Relaxed structures from a DFT study of ClF3 adsorbed on bare W(110)

They can include metastable forms and reference structures, such as a clean host or a free molecule. Learned potentials proposed many of the starting structures, and made any amorphous part.

A slab (ClF3W64), relaxed in r2SCAN+rVV10 with the first 32 atoms held:
68
Lattice="10.9511 0 0 -3.6504 10.3248 0 0 0 28" pbc="T T F"
W 0.913 1.291 5
W 3.65 1.291 5
W 6.388 1.291 5
W 9.126 1.291 5
W 0 3.872 5
W 2.738 3.872 5
W 5.476 3.872 5
W 8.213 3.872 5
W -0.913 6.453 5
W 1.825 6.453 5
W 4.563 6.453 5
W 7.301 6.453 5
W -1.825 9.034 5
W 0.913 9.034 5
W 3.65 9.034 5
W 6.388 9.034 5
W 0 0 7.235
W 2.738 0 7.235
W 5.476 0 7.235
W 8.213 0 7.235
W -0.913 2.581 7.235
W 1.825 2.581 7.235
W 4.563 2.581 7.235
W 7.301 2.581 7.235
W -1.825 5.162 7.235
W 0.913 5.162 7.235
W 3.65 5.162 7.235
W 6.388 5.162 7.235
W -2.738 7.744 7.235
W 0 7.744 7.235
W 2.738 7.744 7.235
W 5.476 7.744 7.235
W 0.899 1.296 9.499
W 3.645 1.294 9.471
W 6.384 1.286 9.472
W 9.116 1.284 9.485
W -0.034 3.896 9.519
W 2.728 3.883 9.499
W 5.47 3.869 9.457
W 8.214 3.87 9.472
W 7.326 6.435 9.475
W -0.911 6.453 9.471
W 1.828 6.465 9.485
W 4.56 6.455 9.481
W -1.824 9.04 9.457
W 0.915 9.04 9.472
W 3.641 9.041 9.478
W 6.385 9.036 9.481
W 2.714 0.024 11.638
W 4.533 2.596 11.638
W 7.251 2.601 11.608
W 3.707 5.141 11.644
W 6.358 5.152 11.607
W 5.48 7.741 11.606
W -2.738 7.775 11.607
W -0.035 7.784 11.608
W -3.611 10.279 11.644
W 1.833 10.319 11.632
W 8.175 0.002 11.664
W 1.873 2.547 11.652
W 9.948 2.621 11.671
W 0.845 5.234 11.671
W 2.722 7.779 11.664
W 9.081 5.194 11.902
F 9.777 0.781 13.145
F 2.523 6.009 13.145
Cl 0.578 3.463 13.545
F 9.014 5.241 13.782

A slab (ClF3W64), relaxed in r2SCAN+rVV10 with the first 32 atoms held:
68
Lattice="10.9511 0 0 -3.6504 10.3248 0 0 0 28" pbc="T T F"
W 0.91 1.29 5
W 3.65 1.29 5
W 6.39 1.29 5
W 9.13 1.29 5
W 0 3.87 5
W 2.74 3.87 5
W 5.48 3.87 5
W 8.21 3.87 5
W -0.91 6.45 5
W 1.82 6.45 5
W 4.56 6.45 5
W 7.3 6.45 5
W -1.82 9.03 5
W 0.91 9.03 5
W 3.65 9.03 5
W 6.39 9.03 5
W 0 0 7.24
W 2.74 0 7.24
W 5.48 0 7.24
W 8.21 0 7.24
W -0.91 2.58 7.24
W 1.82 2.58 7.24
W 4.56 2.58 7.24
W 7.3 2.58 7.24
W -1.82 5.16 7.24
W 0.91 5.16 7.24
W 3.65 5.16 7.24
W 6.39 5.16 7.24
W 0 7.74 7.24
W 2.74 7.74 7.24
W 5.48 7.74 7.24
W 8.211 7.74 7.24
W 0.911 1.287 9.456
W 3.659 1.289 9.476
W 6.385 1.304 9.47
W 9.124 1.287 9.48
W -0.008 3.88 9.487
W 2.733 3.879 9.466
W 5.446 3.891 9.495
W 8.197 3.867 9.469
W -0.919 6.448 9.521
W 1.843 6.439 9.518
W 7.31 6.445 9.491
W 4.562 6.453 9.471
W -1.82 9.019 9.49
W 0.926 9.034 9.486
W 3.649 9.04 9.485
W 6.397 9.022 9.468
W 8.223 0.002 11.623
W 2.713 0.075 11.601
W 10.014 2.523 11.608
W 1.791 2.579 11.606
W 4.553 2.56 11.623
W 7.276 2.572 11.629
W 6.404 5.161 11.619
W 2.804 7.729 11.632
W 5.503 7.748 11.617
W -3.624 10.314 11.629
W 5.473 0.03 11.678
W 0.921 5.086 11.661
W 9.081 5.093 11.677
W -2.742 7.798 11.705
W 0.014 7.836 11.711
W 3.615 5.173 11.916
F -0.483 5.292 13.25
F -1.413 7.7 13.31
Cl 1.619 8.641 13.599
F 3.681 5.107 13.793

A slab (ClF3W64), relaxed in r2SCAN+rVV10 with the first 32 atoms held:
68
Lattice="10.9511 0 0 -3.6504 10.3248 0 0 0 28" pbc="T T F"
W 0.913 1.291 5
W 3.65 1.291 5
W 6.388 1.291 5
W 9.126 1.291 5
W 0 3.872 5
W 2.738 3.872 5
W 5.476 3.872 5
W 8.213 3.872 5
W -0.913 6.453 5
W 1.825 6.453 5
W 4.563 6.453 5
W 7.301 6.453 5
W -1.825 9.034 5
W 0.913 9.034 5
W 3.65 9.034 5
W 6.388 9.034 5
W 0 0 7.235
W 2.738 0 7.235
W 5.476 0 7.235
W 8.213 0 7.235
W -0.913 2.581 7.235
W 1.825 2.581 7.235
W 4.563 2.581 7.235
W 7.301 2.581 7.235
W -1.825 5.162 7.235
W 0.913 5.162 7.235
W 3.65 5.162 7.235
W 6.388 5.162 7.235
W -2.738 7.744 7.235
W 0 7.744 7.235
W 2.738 7.744 7.235
W 5.476 7.744 7.235
W 0.909 1.286 9.479
W 3.649 1.286 9.468
W 6.392 1.293 9.467
W 9.129 1.289 9.462
W 0.002 3.864 9.486
W 2.73 3.87 9.47
W 5.474 3.88 9.475
W 8.223 3.875 9.465
W -0.909 6.449 9.499
W 1.831 6.446 9.5
W 4.556 6.46 9.508
W 7.292 6.463 9.491
W -1.822 9.024 9.48
W 0.92 9.023 9.484
W 3.66 9.035 9.461
W 6.385 9.029 9.496
W 2.752 0.002 11.634
W 5.491 0.005 11.623
W 8.216 0.006 11.617
W 0.015 0.089 11.611
W 4.554 2.547 11.616
W 1.884 2.566 11.634
W 7.281 2.572 11.612
W 6.442 5.069 11.628
W 9.038 5.2 11.636
W -0.902 2.565 11.652
W 1.013 5.122 11.693
W 3.656 5.114 11.676
W -2.691 7.698 11.699
W -0.075 7.799 11.669
W 2.761 7.785 11.664
W 5.448 7.851 11.714
F -0.682 4.326 13.11
F 5.148 5.744 13.143
F 6.862 7.887 13.279
Cl 1.244 6.891 13.56

A slab (ClF3W64), relaxed in rev-vdW-DF2 with the first 32 atoms held:
68
Lattice="10.9873 0 0 -3.6624 10.3589 0 0 0 28.0924" pbc="T T F"
W 0.916 1.295 5.016
W 3.662 1.295 5.016
W 6.409 1.295 5.016
W 9.156 1.295 5.016
W 0 3.885 5.016
W 2.747 3.885 5.016
W 5.494 3.885 5.016
W 8.24 3.885 5.016
W -0.916 6.474 5.016
W 1.831 6.474 5.016
W 4.578 6.474 5.016
W 7.325 6.474 5.016
W -1.831 9.064 5.016
W 0.916 9.064 5.016
W 3.662 9.064 5.016
W 6.409 9.064 5.016
W 0 0 7.259
W 2.747 0 7.259
W 5.494 0 7.259
W 8.24 0 7.259
W -0.916 2.59 7.259
W 1.831 2.59 7.259
W 4.578 2.59 7.259
W 7.325 2.59 7.259
W -1.831 5.179 7.259
W 0.916 5.179 7.259
W 3.662 5.179 7.259
W 6.409 5.179 7.259
W -2.747 7.77 7.259
W 0 7.77 7.259
W 2.747 7.77 7.259
W 5.494 7.77 7.259
W 0.914 1.294 9.504
W 3.662 1.288 9.496
W 6.414 1.294 9.49
W 9.161 1.292 9.49
W 0 3.878 9.515
W 2.739 3.883 9.5
W 5.492 3.894 9.508
W 8.245 3.891 9.496
W -0.912 6.471 9.529
W 1.84 6.462 9.531
W 4.577 6.476 9.534
W 7.322 6.483 9.519
W -1.824 9.055 9.507
W 0.925 9.051 9.513
W 3.673 9.061 9.484
W 6.414 9.059 9.517
W 0.029 0.084 11.64
W 4.561 2.526 11.64
W 7.307 2.561 11.641
W 8.248 0.01 11.65
W -0.907 2.574 11.685
W 1.881 2.569 11.668
W 1.024 5.135 11.721
W 3.679 5.144 11.726
W 6.443 5.069 11.691
W 9.063 5.207 11.671
W -2.705 7.728 11.735
W -0.074 7.824 11.698
W 2.81 7.781 11.697
W 5.475 7.881 11.705
W -0.899 10.355 11.673
W 1.854 10.353 11.654
F -0.731 4.327 13.184
F 5.101 5.308 13.324
F 6.837 7.762 13.324
Cl 1.241 6.923 13.598

A slab (ClF3W64), relaxed in vdW-DF2 with the first 32 atoms held:
68
Lattice="11.2424 0 0 -3.7475 10.5994 0 0 0 28.7448" pbc="T T F"
W 0.937 1.325 5.133
W 3.747 1.325 5.133
W 6.558 1.325 5.133
W 9.369 1.325 5.133
W 0 3.975 5.133
W 2.811 3.975 5.133
W 5.622 3.975 5.133
W 8.431 3.975 5.133
W -0.937 6.625 5.133
W 1.873 6.625 5.133
W 4.684 6.625 5.133
W 7.495 6.625 5.133
W -1.874 9.274 5.133
W 0.937 9.274 5.133
W 3.747 9.274 5.133
W 6.558 9.274 5.133
W 0 0 7.428
W 2.811 0 7.428
W 5.622 0 7.428
W 8.431 0 7.428
W -0.937 2.65 7.428
W 1.873 2.65 7.428
W 4.684 2.65 7.428
W 7.495 2.65 7.428
W -1.874 5.299 7.428
W 0.937 5.299 7.428
W 3.747 5.299 7.428
W 6.558 5.299 7.428
W -2.811 7.95 7.428
W 0 7.95 7.428
W 2.811 7.95 7.428
W 5.622 7.95 7.428
W 0.927 1.328 9.732
W 3.744 1.318 9.718
W 6.561 1.323 9.71
W 9.373 1.322 9.712
W -0.004 3.973 9.748
W 2.804 3.971 9.709
W 5.619 3.987 9.726
W 8.442 3.98 9.725
W -1.869 9.266 9.734
W 0.944 9.26 9.741
W 3.755 9.271 9.708
W 6.563 9.268 9.744
W -0.94 6.628 9.754
W 1.883 6.617 9.756
W 4.684 6.629 9.759
W 7.5 6.631 9.75
W 2.822 0.005 11.943
W 8.437 0.01 11.924
W 0.023 0.104 11.915
W 4.642 2.583 11.905
W 7.445 2.6 11.9
W 1.898 2.667 11.941
W 1.08 5.287 11.942
W 1.895 10.595 11.93
W -0.922 2.637 11.995
W 6.599 5.163 11.963
W 3.765 5.264 11.993
W 9.254 5.307 11.983
W -2.744 7.885 12.017
W -0.087 8.014 11.986
W 2.894 7.987 11.983
W 5.587 8.083 11.982
F -1.22 4.121 13.621
F 5.224 5.433 13.62
F 7.004 7.952 13.617
Cl 1.214 7.069 13.974
